Relaxed point defects in Ba5Nb4O15 (P-3m1)

Each is one defect in a periodic cell, named by the atoms that it adds and removes. Nearby atoms may have rearranged, and its site needn't be the most stable one. Unless it was free, the lattice is the bulk crystal's, which may come from another functional.

O in place of one Ba atom (Ba14Nb12O46, charge -1, atomic moments summing to 0.9 μB), loosely relaxed in r2SCAN:
72
Lattice="8.7164 5.0324 0 0 10.0648 0 0 0 11.8217" pbc="T T T"
O 0.05 4.992 0.018
Ba 2.878 5.038 0.002
O 1.494 7.489 0.006
O 4.393 7.54 0.025
O 2.991 10.048 0.012
Ba 5.812 10.048 0.006
O 5.764 5.039 0.116
O 7.227 7.629 0.056
Nb 2.845 1.646 1.242
Nb 8.712 11.789 1.23
Nb 5.84 6.859 1.335
O 4.388 5.877 2.243
O 1.512 0.874 2.35
O 2.924 3.349 2.26
O 1.437 5.889 2.294
O 5.756 8.452 2.35
O 7.293 10.902 2.3
O 4.363 10.958 2.291
O 8.68 13.373 2.314
O 7.196 5.972 2.387
Ba 0.03 3.381 2.475
Ba 5.82 3.365 2.479
Ba 2.858 8.419 2.464
Nb 2.915 5.044 3.736
Nb 8.699 5.052 3.748
Nb 5.805 10.12 3.788
O 0.029 1.671 4.612
O 1.489 4.21 4.607
O 4.358 4.215 4.576
O 7.272 4.228 4.616
O 2.944 6.71 4.58
O 1.42 9.225 4.581
O 7.244 9.247 4.601
O 4.352 9.294 4.617
O 5.835 11.779 4.627
Ba 0.011 6.722 5.048
Ba 2.899 1.689 5.063
Ba 5.819 6.714 5.074
Ba 0.016 3.361 6.775
Ba 5.806 3.356 6.759
Ba 2.909 8.389 6.764
O 1.494 5.841 7.223
O 4.371 5.852 7.244
O 7.317 5.895 7.194
O 0.064 8.408 7.176
O 5.834 8.369 7.21
O 1.464 10.902 7.206
O 4.371 10.858 7.23
O 7.258 10.884 7.23
O 2.967 3.359 7.27
Nb 0.017 10.074 8.043
Nb 2.926 5.035 8.099
Nb 5.817 10.026 8.057
O 7.189 14.034 9.196
Ba 0.043 6.674 9.354
Ba 5.814 6.723 9.361
Ba 2.868 11.706 9.367
O 1.441 4.157 9.542
O 8.703 6.736 9.495
O 1.514 9.188 9.478
O 4.36 9.175 9.54
O 7.293 9.207 9.548
O 5.782 11.695 9.512
O 4.429 4.204 9.607
O 2.924 6.707 9.561
Nb 0.002 3.289 10.605
Nb 2.854 8.415 10.599
Nb 5.824 13.276 10.57
O 6.995 4.857 11.23
O 1.513 2.54 11.811
O 7.236 12.394 11.77
O 4.401 12.559 11.793

O in place of one Ba atom (Ba14Nb12O46, charge -3, atomic moments summing to 0.9 μB), loosely relaxed in r2SCAN:
72
Lattice="8.7164 5.0324 0 0 10.0648 0 0 0 11.8217" pbc="T T T"
O 2.958 10.041 0.007
Nb 5.841 6.664 1.184
Nb 8.686 11.787 1.179
Nb 2.753 11.626 1.275
O 0.815 0.999 1.694
O 4.569 11.007 2.124
O 2.817 3.297 2.224
O 4.308 5.827 2.213
O 5.717 8.361 2.228
O 1.426 5.868 2.255
O 7.328 10.901 2.277
O 8.707 13.361 2.264
Ba 5.788 3.35 2.402
O 7.062 5.928 2.406
Ba 2.916 8.253 2.394
Ba 8.657 8.435 2.438
O 2.318 10.677 2.93
Nb 2.885 5.012 3.693
Nb 0.064 10.046 3.654
Nb 5.726 10.09 3.672
O 0.116 1.633 4.539
O 4.308 4.134 4.543
O 7.27 4.266 4.507
O 7.158 9.171 4.517
O 1.426 4.241 4.582
O 2.978 6.657 4.568
O 1.288 9.017 4.622
O 4.293 9.292 4.555
O 5.838 11.724 4.587
Ba 5.828 6.689 4.969
Ba 8.661 11.726 4.991
Ba 2.936 1.736 5.147
Ba 5.824 3.365 6.75
Ba 2.878 8.38 6.724
Ba 8.687 8.371 6.734
O 2.834 3.366 7.248
O 4.348 5.819 7.176
O 1.469 5.909 7.175
O 7.274 5.867 7.172
O 5.77 8.381 7.184
O 1.427 10.846 7.209
O 4.369 10.9 7.238
O 7.249 10.852 7.186
O 8.643 13.42 7.206
Nb 8.683 5.012 8.069
Nb 2.882 5.052 8.051
Nb 5.811 10.033 8.06
Ba 5.805 6.689 9.348
Ba 8.682 11.738 9.349
O 7.163 4.172 9.438
O 8.685 6.782 9.419
Ba 2.878 11.722 9.366
O 1.364 4.243 9.474
O 4.335 4.184 9.503
O 2.909 6.728 9.481
O 1.471 9.182 9.462
O 4.317 9.211 9.513
O 7.237 9.212 9.505
O 5.795 11.76 9.49
Nb 0.007 3.292 10.58
Nb 5.789 3.35 10.58
Nb 2.845 8.391 10.571
O 1.511 2.596 11.68
O 4.339 2.534 11.757
Ba 2.881 4.999 11.791
O 5.747 5.033 11.784
O 1.474 7.458 11.765
O 4.317 7.53 11.764
O 7.214 7.583 11.797
O 8.688 10.049 11.789
Ba 5.785 10.052 11.784
O 7.221 12.512 11.778

O in place of one Nb atom (Ba15Nb11O46, charge -1), loosely relaxed in r2SCAN:
72
Lattice="8.7164 5.0324 0 0 10.0648 0 0 0 11.8217" pbc="T T T"
Ba 8.715 5.04 0.15
Nb 2.977 1.727 1.269
Nb 5.734 6.76 1.268
Nb 8.713 11.661 1.267
O 1.623 0.944 2.275
O 3.017 3.406 2.257
O 1.436 5.764 2.258
O 4.267 5.952 2.261
O 7.104 5.971 2.25
O 5.702 8.435 2.258
O 7.284 10.79 2.262
O 4.453 10.983 2.254
O 8.714 13.234 2.262
Ba 5.962 3.452 2.518
Ba 8.713 8.212 2.517
Ba 2.747 8.484 2.518
Nb 2.902 5.037 3.748
Nb 5.807 10.071 3.747
O 8.712 5.038 4.255
O 1.506 4.087 4.575
O 4.424 4.304 4.573
O 2.777 6.721 4.576
O 7.203 9.12 4.573
O 4.285 9.338 4.574
O 5.932 11.755 4.574
O 7.497 4.343 4.733
O 8.714 6.429 4.73
O 1.201 9.37 4.732
Ba 2.848 1.649 5.049
Ba 5.863 6.684 5.052
Ba 8.712 11.813 5.054
Ba 0.001 3.372 6.828
Ba 5.802 3.352 6.824
Ba 2.917 8.387 6.823
O 2.937 3.375 7.185
O 1.448 5.839 7.194
O 4.327 5.897 7.183
O 5.778 8.408 7.187
O 4.388 10.929 7.193
O 7.266 10.874 7.183
O 1.454 0.843 7.269
O 7.263 5.877 7.277
O 8.715 13.424 7.272
Nb 2.907 5.036 8.039
Nb 5.814 10.069 8.039
Nb 0.002 0.004 8.094
Ba 2.919 1.69 9.354
Ba 0.001 6.7 9.357
Ba 5.799 6.723 9.356
O 1.438 4.156 9.481
O 4.407 4.207 9.476
O 2.88 6.756 9.477
O 4.312 9.238 9.48
O 7.284 9.192 9.477
O 5.841 11.789 9.477
O 0.004 1.671 9.562
O 7.281 4.21 9.569
O 1.438 9.243 9.568
Nb 0 3.336 10.589
Nb 5.833 3.374 10.589
Nb 2.884 8.406 10.589
O 4.379 2.536 11.732
O 0.002 5.014 11.733
O 4.338 7.568 11.734
O 1.467 2.548 11.814
Ba 2.904 5.04 11.783
O 5.774 5.036 11.813
O 1.472 7.528 11.814
O 7.248 7.586 11.808
O 2.937 10.068 11.817
Ba 5.81 10.071 11.783
O 7.246 12.557 11.814

O in place of one Nb atom (Ba15Nb11O46, charge -3), loosely relaxed in r2SCAN:
72
Lattice="8.7164 5.0324 0 0 10.0648 0 0 0 11.8217" pbc="T T T"
Ba 2.792 4.982 0.042
Ba 8.702 5.127 0.025
O 7.031 7.447 0.045
Ba 5.939 10.001 0.014
O 7.253 12.679 0.031
O 1.632 2.412 0.082
O 4.262 7.482 0.113
O 8.665 10.274 0.11
O 4.408 12.508 0.065
Nb 2.901 1.677 1.25
Nb 8.698 11.756 1.244
Nb 5.792 6.719 1.252
O 4.292 5.774 2.323
O 7.207 5.827 2.308
O 1.449 5.948 2.33
O 0 8.472 2.329
O 4.445 10.798 2.273
O 1.516 10.863 2.345
O 2.941 3.268 2.389
O 5.773 8.299 2.395
Ba 8.701 8.408 2.397
O 7.277 11.002 2.382
Ba 5.789 3.366 2.489
Ba 2.886 8.402 2.49
Nb 2.925 5.078 3.782
Nb 5.736 10.12 3.783
Nb 8.694 15.072 3.764
O 8.684 6.731 4.525
O 1.428 4.229 4.555
O 7.252 4.197 4.639
O 1.414 9.235 4.648
O 7.234 9.272 4.56
O 4.319 4.223 4.68
O 2.917 6.726 4.653
O 4.335 9.262 4.668
O 5.721 11.765 4.656
Ba 2.839 1.742 5.043
Ba 5.799 6.772 5.044
Ba 8.682 11.772 5.062
Ba 8.659 8.454 6.704
Ba 5.798 3.409 6.801
Ba 2.86 8.415 6.795
O 1.42 0.888 7.118
O 7.229 5.896 7.113
O 1.473 5.918 7.205
O 4.385 5.881 7.234
O 0 8.348 7.22
O 7.107 11.024 7.185
O 2.794 3.406 7.281
O 5.786 8.467 7.254
O 4.238 10.917 7.27
Nb 8.691 5.083 7.957
Nb 2.914 5.103 8.067
Nb 5.706 10.16 8.068
O 7.73 9.215 9.214
Ba 2.646 1.745 9.429
Ba 5.995 6.76 9.392
O 1.676 9.087 9.36
Ba 8.683 11.79 9.376
O 7.073 14.078 9.379
O 0.313 3.538 9.496
O 4.277 4.057 9.543
O 8.668 6.143 9.54
O 1.425 4.51 9.631
O 2.998 6.627 9.601
O 4.523 9.121 9.629
O 5.813 11.589 9.64
Nb 5.76 3.341 10.604
Nb 2.941 8.369 10.604
O 5.729 4.965 11.796
O 1.442 7.638 11.808
O 2.944 10.01 11.803

O in place of one Nb atom (Ba15Nb11O46, charge -5), loosely relaxed in r2SCAN:
72
Lattice="8.7164 5.0324 0 0 10.0648 0 0 0 11.8217" pbc="T T T"
Ba 0.002 0.05 0.114
O 1.599 2.42 0.11
O 5.779 5.003 0.081
O 0.009 5.206 0.137
O 4.311 7.531 0.06
O 7.11 7.453 0.111
O 1.453 7.61 0.076
O 2.95 10.038 0.083
O 4.404 12.565 0.059
O 7.261 12.631 0.074
Nb 2.912 1.703 1.23
Nb -0.001 6.712 1.245
Nb 5.801 6.734 1.234
O 4.281 5.841 2.33
O 4.426 10.881 2.342
O 8.71 13.523 2.342
O 2.954 3.332 2.36
Ba 0.001 3.372 2.384
O 7.202 5.882 2.395
O 1.434 5.965 2.397
O 5.752 8.364 2.362
O 1.511 10.912 2.389
O 7.275 10.995 2.387
Ba 5.806 3.371 2.489
Ba 2.909 8.404 2.489
Nb 2.95 5.074 3.77
Nb 5.764 10.105 3.773
Nb 8.713 15.085 3.796
O 1.465 4.203 4.54
O 7.258 9.239 4.53
O 0.001 1.686 4.617
O 1.432 9.208 4.648
O 4.372 4.234 4.653
O 2.946 6.717 4.662
O 4.348 9.266 4.666
O 5.775 11.75 4.663
O 7.286 14.241 4.661
Ba 8.714 11.802 5.04
Ba 5.804 6.712 5.093
Ba 2.912 11.74 5.092
Ba 0 3.512 6.631
Ba 5.786 3.355 6.85
Ba 2.933 8.395 6.851
O 2.923 3.405 7.15
O 1.485 5.926 7.146
O 5.805 8.438 7.149
O 7.233 10.965 7.143
O 7.202 5.695 7.166
O 1.515 10.732 7.156
O 4.413 5.959 7.311
O 0.012 8.324 7.279
O 4.301 10.986 7.318
Nb 0.004 10.049 8.018
Nb 2.885 5.057 8.061
Nb 5.838 10.09 8.059
O 0.006 2.309 8.767
Ba 2.701 1.84 9.372
Ba 0.002 6.492 9.401
Ba 6.013 6.873 9.367
O 4.466 4.263 9.533
O 1.772 4.446 9.511
O 2.988 6.813 9.528
O 4.257 9.285 9.532
O 6.948 9.483 9.514
O 5.715 11.842 9.529
O 1.443 9.139 9.559
O 7.282 14.147 9.55
O 8.696 6.243 9.707
Nb 5.822 3.381 10.569
Nb 2.899 8.417 10.569
Ba 2.817 4.999 11.793
Ba 5.903 10.033 11.789

O in place of one Nb atom (Ba15Nb11O46, charge -7), loosely relaxed in r2SCAN:
72
Lattice="8.7164 5.0324 0 0 10.0648 0 0 0 11.8217" pbc="T T T"
Ba 2.941 5.044 0.067
O 5.812 5.015 0.093
O 1.494 7.539 0.106
O 4.361 7.58 0.086
O 2.892 10.043 0.093
Ba 5.785 10.088 0.075
O 4.385 12.578 0.101
O 7.265 12.594 0.08
Ba 8.715 15.063 0.075
O 1.555 2.478 0.164
O 7.19 7.476 0.175
O 8.713 10.168 0.169
Nb 2.876 1.689 1.211
Nb 0.01 6.679 1.21
Nb 5.835 6.731 1.212
O 4.312 5.844 2.349
O 2.955 3.316 2.387
Ba 0.003 3.354 2.38
O 7.198 5.846 2.403
O 1.447 5.938 2.397
O 5.744 8.356 2.382
O 1.504 10.867 2.374
O 4.393 10.883 2.367
O 7.263 10.972 2.379
O 8.705 13.467 2.357
Ba 5.812 3.357 2.482
Ba 2.907 8.389 2.483
Nb 2.968 5.069 3.773
Nb 5.747 10.104 3.774
Nb 8.711 15.029 3.777
O 0.036 1.648 4.526
O 1.475 4.225 4.527
O 7.23 9.22 4.504
O 4.383 4.207 4.645
O 1.433 9.167 4.643
O 2.976 6.717 4.659
O 4.327 9.274 4.665
O 5.798 11.752 4.657
O 7.271 14.234 4.665
Ba 2.888 1.693 5.095
Ba 5.833 6.714 5.096
Ba 8.711 11.727 5.094
Ba 8.71 8.394 6.552
Ba 2.902 8.391 6.857
Ba 5.812 13.419 6.874
O 2.948 3.455 7.169
O 7.332 5.79 7.167
O 4.551 5.883 7.205
O 1.59 5.982 7.187
O 5.645 8.449 7.19
O 1.489 10.723 7.193
O 7.159 10.887 7.171
O 4.255 11.058 7.195
O 8.652 13.245 7.199
Nb 3.023 5.118 8.059
Nb 0.013 9.919 8.055
Nb 5.679 10.124 8.06
O 8.711 8.378 8.83
Ba 2.34 2.043 9.379
Ba 6.401 7.007 9.381
Ba 8.679 11.09 9.378
O 4.575 4.344 9.509
O 3.329 6.872 9.47
O 1.364 8.776 9.496
O 3.996 9.516 9.456
O 5.552 11.866 9.491
O 7.263 13.976 9.467
O 0.054 0.902 9.66
O 2.075 4.639 9.655
O 6.563 9.556 9.661
Nb 2.908 8.391 10.49
Nb 5.81 13.416 10.512

O in place of one Nb atom (Ba15Nb11O46, charge -2, atomic moments summing to 0.9 μB), loosely relaxed in r2SCAN:
72
Lattice="8.7164 5.0324 0 0 10.0648 0 0 0 11.8217" pbc="T T T"
O 7.052 7.442 0.05
Ba 5.911 10.02 0.035
O 7.256 12.686 0.002
O 1.645 2.422 0.055
Ba 2.797 4.993 0.053
O 4.287 7.48 0.066
O 8.689 10.295 0.09
O 4.417 12.495 0.052
Nb 2.895 1.689 1.247
Nb 5.798 6.726 1.251
Nb 8.699 11.764 1.251
O 4.273 5.792 2.312
O 7.196 5.831 2.307
O 1.436 5.96 2.338
O 4.429 10.818 2.302
O 1.507 10.872 2.317
O 8.713 13.522 2.3
O 2.939 3.285 2.366
O 5.766 8.317 2.37
Ba 8.705 8.409 2.367
O 7.264 11.003 2.352
Ba 5.796 3.37 2.495
Ba 2.889 8.399 2.495
Nb 8.698 15.072 3.746
Nb 2.928 5.08 3.776
Nb 5.753 10.115 3.777
O 8.695 6.732 4.514
O 7.253 9.266 4.546
O 1.437 4.226 4.555
O 7.262 4.2 4.629
O 1.426 9.239 4.623
O 4.325 4.219 4.667
O 2.909 6.719 4.665
O 4.361 9.252 4.674
O 5.766 11.753 4.666
Ba 2.857 1.738 5.007
Ba 5.812 6.766 5.006
Ba 8.696 11.767 5.058
Ba 8.685 8.44 6.655
Ba 5.828 3.397 6.778
Ba 2.852 8.422 6.775
O 1.447 0.867 7.084
O 7.24 5.911 7.083
O 4.396 5.866 7.194
O 4.283 10.938 7.203
O 8.688 13.388 7.209
O 2.781 3.406 7.312
O 1.486 5.91 7.26
O 5.845 8.444 7.3
O 7.206 10.909 7.26
Nb 8.699 5.104 7.924
Nb 2.969 5.115 8.074
Nb 5.694 10.156 8.068
Ba 2.719 1.69 9.404
Ba 5.962 6.723 9.389
O 1.646 9.091 9.378
Ba 8.69 11.861 9.364
O 7.059 14.129 9.388
O 8.697 6.222 9.479
O 7.674 9.194 9.52
O 4.234 4.07 9.566
O 1.22 4.372 9.638
O 2.948 6.588 9.604
O 4.498 9.13 9.59
O 5.807 11.597 9.61
O 0.13 3.551 9.793
Nb 5.765 3.345 10.619
Nb 2.929 8.377 10.617
O 5.718 4.964 11.793
Ba 8.707 5.146 11.807
O 1.454 7.643 11.809
O 2.959 10.002 11.795

O in place of one Nb atom (Ba15Nb11O46, charge -4, atomic moments summing to 0.9 μB), loosely relaxed in r2SCAN:
72
Lattice="8.7164 5.0324 0 0 10.0648 0 0 0 11.8217" pbc="T T T"
O 4.286 7.514 0.005
O 1.437 7.617 0.047
O 4.417 12.554 0
Ba 0.002 0.059 0.106
O 1.616 2.404 0.106
O 5.758 4.992 0.082
O 0.005 5.211 0.114
O 7.085 7.433 0.092
O 2.964 10.033 0.076
O 7.266 12.633 0.051
Nb 2.914 1.682 1.24
Nb 5.801 6.712 1.247
Nb 8.715 11.738 1.239
O 2.972 3.327 2.339
O 4.264 5.848 2.322
O 5.744 8.359 2.337
O 4.452 10.88 2.325
Ba 0.001 3.351 2.376
O 1.434 5.946 2.368
O 7.187 5.872 2.39
O 1.534 10.902 2.394
O 7.285 10.981 2.372
O 8.715 13.521 2.356
Ba 5.81 3.356 2.489
Ba 2.904 8.389 2.488
Nb 2.946 5.056 3.762
Nb 0 10.026 3.802
Nb 5.767 10.089 3.763
O 1.462 4.181 4.538
O 7.26 9.219 4.53
O 4.373 4.222 4.64
O 8.712 6.708 4.593
O 4.35 9.245 4.647
O 2.924 6.703 4.652
O 1.441 9.227 4.687
O 5.785 11.734 4.655
O 7.282 14.254 4.694
Ba 0.001 6.702 5.007
Ba 5.809 6.697 5.073
Ba 2.906 11.731 5.072
Ba 0.003 3.374 6.657
Ba 5.775 3.343 6.825
Ba 2.95 8.371 6.826
O 2.967 3.37 7.136
O 1.459 5.866 7.121
O 5.798 8.407 7.133
O 7.239 10.939 7.115
O 0.026 8.302 7.234
O 1.403 0.844 7.256
O 7.286 5.834 7.276
O 4.409 5.943 7.278
O 4.281 10.93 7.286
Nb 2.881 5.027 8.016
Nb 5.841 10.066 8.016
Nb 0.007 9.96 8.061
O 8.694 7.775 9.349
Ba 2.839 1.786 9.38
Ba 0.004 6.442 9.393
Ba 5.88 6.825 9.378
O 4.493 4.286 9.523
O 1.801 4.386 9.483
O 2.901 6.848 9.469
O 4.243 9.284 9.524
O 6.925 9.45 9.485
O 5.785 11.885 9.465
O 1.414 9.263 9.585
O 7.323 14.269 9.593
O 0.008 1.418 9.685
Nb 5.829 3.384 10.582
Nb 2.889 8.412 10.584
Ba 2.814 4.979 11.79
Ba 5.903 10.014 11.79

O in place of one Nb atom (Ba15Nb11O46, charge -6, atomic moments summing to 0.9 μB), loosely relaxed in r2SCAN:
72
Lattice="8.7164 5.0324 0 0 10.0648 0 0 0 11.8217" pbc="T T T"
Ba 2.899 5.024 0.04
Ba 8.714 5.042 0.045
Ba 5.824 10.063 0.044
O 1.586 2.468 0.135
O 5.771 5.01 0.083
O 7.158 7.457 0.142
O 1.484 7.56 0.093
O 4.341 7.567 0.082
O 2.909 10.038 0.088
O 8.708 10.205 0.139
O 4.403 12.55 0.086
O 7.272 12.628 0.079
Nb 2.885 1.684 1.219
Nb 0.008 6.691 1.221
Nb 5.826 6.726 1.221
O 4.298 5.841 2.35
O 2.959 3.315 2.377
Ba 0.002 3.355 2.353
O 7.193 5.848 2.392
O 1.445 5.942 2.386
O 5.746 8.354 2.375
O 1.506 10.874 2.368
O 4.402 10.878 2.37
O 7.266 10.976 2.375
O 8.709 13.483 2.359
Ba 5.811 3.355 2.486
Ba 2.906 8.39 2.486
Nb 2.96 5.065 3.769
Nb 5.757 10.098 3.77
Nb 8.713 15.04 3.772
O 0.035 1.666 4.519
O 1.458 4.221 4.514
O 7.243 9.209 4.502
O 4.368 4.204 4.655
O 2.964 6.708 4.669
O 1.429 9.184 4.656
O 4.34 9.272 4.674
O 5.808 11.741 4.668
O 7.275 14.248 4.672
Ba 5.8 6.696 5.097
Ba 2.923 11.738 5.096
Ba 8.71 11.766 5.095
Ba 0.001 3.365 6.457
Ba 2.904 8.391 6.873
Ba 5.812 13.417 6.887
O 2.886 3.425 7.161
O 7.333 5.849 7.165
O 1.559 5.979 7.187
O 5.659 8.425 7.19
O 1.498 10.754 7.192
O 7.218 10.846 7.168
O 4.526 5.848 7.27
O 4.298 11.054 7.274
O 8.628 13.29 7.272
Nb 2.959 5.075 8.073
Nb 0.01 10.001 8.078
Nb 5.751 10.086 8.082
O 8.699 8.35 8.702
Ba 2.54 1.917 9.37
Ba 6.189 6.892 9.37
Ba 8.69 11.314 9.373
O 4.499 4.244 9.519
O 3.225 6.837 9.498
O 1.392 8.895 9.518
O 4.089 9.446 9.498
O 5.689 11.837 9.517
O 7.232 14.096 9.503
O 0.052 1.045 9.648
O 1.964 4.571 9.632
O 6.684 9.477 9.646
Nb 2.908 8.391 10.531
Nb 5.813 13.416 10.548

Ba in place of one O atom (Ba16Nb12O44, charge +2), loosely relaxed in r2SCAN:
72
Lattice="8.7164 5.0324 0 0 10.0648 0 0 0 11.8217" pbc="T T T"
O 0.059 5.058 0.043
Ba 2.94 5.076 0.02
Ba 0.017 9.929 0.016
O 2.998 10.042 0.033
O 4.405 12.534 0.074
O 1.597 2.509 0.172
Ba 5.65 10.125 0.445
Nb 5.82 6.688 1.249
Nb 0.018 6.653 1.252
Nb 2.949 11.749 1.35
O 7.33 5.896 2.173
O 8.704 13.41 2.232
O 1.484 5.912 2.281
O 4.415 5.885 2.262
O 5.842 8.323 2.345
O 1.513 10.89 2.305
O 2.974 3.369 2.364
O 7.315 10.939 2.358
Ba 2.895 8.373 2.529
Ba 8.715 8.409 2.537
O 4.372 10.919 2.491
Ba 5.822 13.422 2.528
Nb 8.7 15.082 3.733
Nb 2.918 5.042 3.779
Nb 5.804 10.077 3.886
O 1.46 4.237 4.605
O 4.367 4.239 4.62
O 7.25 4.227 4.578
O 2.932 6.719 4.592
O 8.701 6.694 4.55
O 1.416 9.21 4.57
O 7.287 9.236 4.634
O 4.411 9.201 4.734
O 5.875 11.715 4.751
Ba 2.809 1.747 4.929
Ba 5.8 6.726 5.062
Ba 8.682 11.754 5.076
Ba 0.055 3.355 6.649
Ba 2.773 8.345 6.707
Ba 5.808 3.461 6.762
O 4.044 11.041 6.972
O 1.372 0.927 7.133
O 2.819 3.401 7.229
O 4.317 5.838 7.199
O 1.442 5.912 7.232
O 7.235 5.931 7.209
O 8.69 13.497 7.188
O 5.806 8.387 7.255
O 7.204 10.842 7.319
Nb 5.471 10.169 7.662
Nb 8.708 5.131 8.013
Nb 2.88 5.05 8.06
Ba 5.72 6.523 9.336
Ba 0.251 7.043 9.303
Ba 2.918 11.737 9.3
O 4.466 9.283 9.439
O 5.708 11.735 9.409
O 1.189 4.159 9.476
O 1.609 9.249 9.457
O 7.199 14.212 9.51
O 0.037 1.505 9.577
O 4.296 4.134 9.574
O 2.946 6.72 9.554
Ba 7.161 9.6 9.683
Nb 2.994 8.446 10.607
Nb 5.807 13.361 10.575
Nb 0.272 3.057 10.78
O 7.242 7.65 11.679
O 7.264 12.47 11.72
O 5.83 4.992 11.795
O 1.533 7.607 11.784
O 4.464 7.568 11.774

Ba in place of one O atom (Ba16Nb12O44, charge +4), loosely relaxed in r2SCAN:
72
Lattice="8.7164 5.0324 0 0 10.0648 0 0 0 11.8217" pbc="T T T"
O 4.333 2.521 0.031
Ba 8.678 5.026 0.007
Ba 2.897 5.082 0.004
O 5.804 5.069 0.041
O 1.431 7.554 0.041
O 2.894 10.103 0.022
O 4.359 7.612 0.086
O 7.217 12.561 0.091
Nb 2.754 1.777 1.12
Nb 5.771 6.703 1.24
Nb 8.705 11.79 1.244
O 1.403 0.92 2.267
Ba 0.006 3.364 2.254
O 2.831 3.366 2.273
O 1.428 5.868 2.271
O 7.261 5.912 2.273
O 5.944 8.433 2.33
O 7.306 10.783 2.347
O 4.195 10.986 2.29
O 4.401 5.93 2.351
O 8.699 13.367 2.351
Ba 5.784 3.463 2.471
Ba 2.804 8.373 2.462
Nb 5.528 10.228 3.273
Nb 2.733 5.004 3.77
Nb 8.666 5.23 3.769
O 4.636 9.16 4.534
O 5.992 11.559 4.524
O 4.186 4.124 4.587
O 1.219 4.301 4.63
O 7.278 4.272 4.584
O 2.856 6.688 4.583
O 8.507 6.888 4.635
O 1.444 9.444 4.582
Ba 5.594 6.405 5.044
Ba 0.181 7.097 5.028
Ba 2.917 1.689 5.103
Ba 7.291 9.267 5.265
Ba 2.996 8.421 6.778
Ba 5.836 13.342 6.773
O 5.874 8.441 7.174
O 4.399 10.879 7.219
O 7.239 10.873 7.186
Ba 0.471 3.072 7.306
O 3.036 3.373 7.291
O 1.513 5.83 7.258
O 7.333 5.834 7.269
O 4.387 5.92 7.26
O 1.507 10.789 7.293
O 8.709 13.377 7.259
Nb 2.974 5.076 8.106
Nb 0.007 9.983 8.114
Nb 5.802 10.075 8.129
Ba 0.029 6.679 9.348
Ba 5.856 6.708 9.348
Ba 2.958 11.719 9.397
O 4.351 9.21 9.536
O 7.273 9.232 9.512
O 5.821 11.769 9.544
O 0.027 1.707 9.567
O 1.448 4.169 9.561
O 4.404 4.211 9.595
O 2.941 6.733 9.59
O 1.467 9.191 9.595
O 7.273 14.222 9.596
Nb 5.81 3.365 10.59
Nb 2.899 8.391 10.592
Nb 8.66 8.428 10.592
Ba 5.8 10.076 11.727
O 1.416 2.554 11.809
O 7.264 7.576 11.81
O 8.698 10.069 11.81

Nb in place of one O atom (Ba15Nb13O44, charge +1), loosely relaxed in r2SCAN:
72
Lattice="8.7164 5.0324 0 0 10.0648 0 0 0 11.8217" pbc="T T T"
O 2.956 10.044 0.013
O 4.412 12.546 0.014
O 7.169 7.532 0.09
Ba 5.719 10.125 0.068
O 8.679 10.172 0.076
Nb 2.881 1.701 1.245
Nb 5.773 6.726 1.283
Nb 8.691 11.78 1.281
O 1.47 6.005 2.244
O 2.934 3.342 2.266
O 7.156 5.798 2.254
O 4.293 5.871 2.251
O 5.777 8.355 2.332
O 1.479 10.901 2.265
O 7.281 10.957 2.327
O 8.695 13.483 2.259
Ba 8.709 8.401 2.406
O 4.359 10.907 2.356
Ba 5.783 3.346 2.484
Ba 2.904 8.432 2.483
Nb 2.987 5.135 3.706
Nb 8.678 14.995 3.709
Nb 5.813 10.074 3.783
O 1.428 4.334 4.349
O 8.598 6.68 4.358
O 4.343 4.222 4.597
O 2.966 6.745 4.619
O 1.431 9.243 4.6
O 7.274 9.23 4.581
O 7.274 14.209 4.625
O 4.411 9.229 4.685
O 5.846 11.714 4.676
Ba 3.068 11.658 4.909
Ba 5.82 6.786 5.138
Ba 8.663 11.719 5.129
Ba 0.409 3.146 6.16
Ba 5.764 3.474 6.784
Ba 2.8 8.386 6.787
O 2.942 3.402 7.141
O 7.246 5.839 7.148
O 1.498 5.938 7.136
O 1.445 10.859 7.142
O 4.429 10.893 7.089
O 4.334 5.916 7.272
O 8.655 13.434 7.27
O 6.197 8.384 7.667
O 7.482 10.539 7.653
Nb 2.849 5.054 8.031
Nb 8.682 5.086 8.032
Nb 5.649 10.174 8.24
Nb 8.123 8.694 8.611
Ba 2.79 1.755 9.346
O 1.334 4.22 9.418
O 8.661 6.781 9.443
O 4.319 4.134 9.542
O 7.2 4.216 9.537
Ba 5.669 6.615 9.481
O 2.866 6.757 9.54
Ba 0.018 6.874 9.464
O 1.484 9.287 9.535
O 4.345 9.276 9.521
O 5.793 11.735 9.526
Nb 5.773 3.4 10.634
Nb 2.852 8.414 10.63
Nb 8.608 8.454 10.865
O 1.585 2.455 11.779
Ba 2.868 5.048 11.801
O 5.736 5.014 11.818
Ba 8.693 5.066 11.804
O 1.438 7.629 11.814
O 4.329 7.555 11.813
O 7.253 12.623 11.815
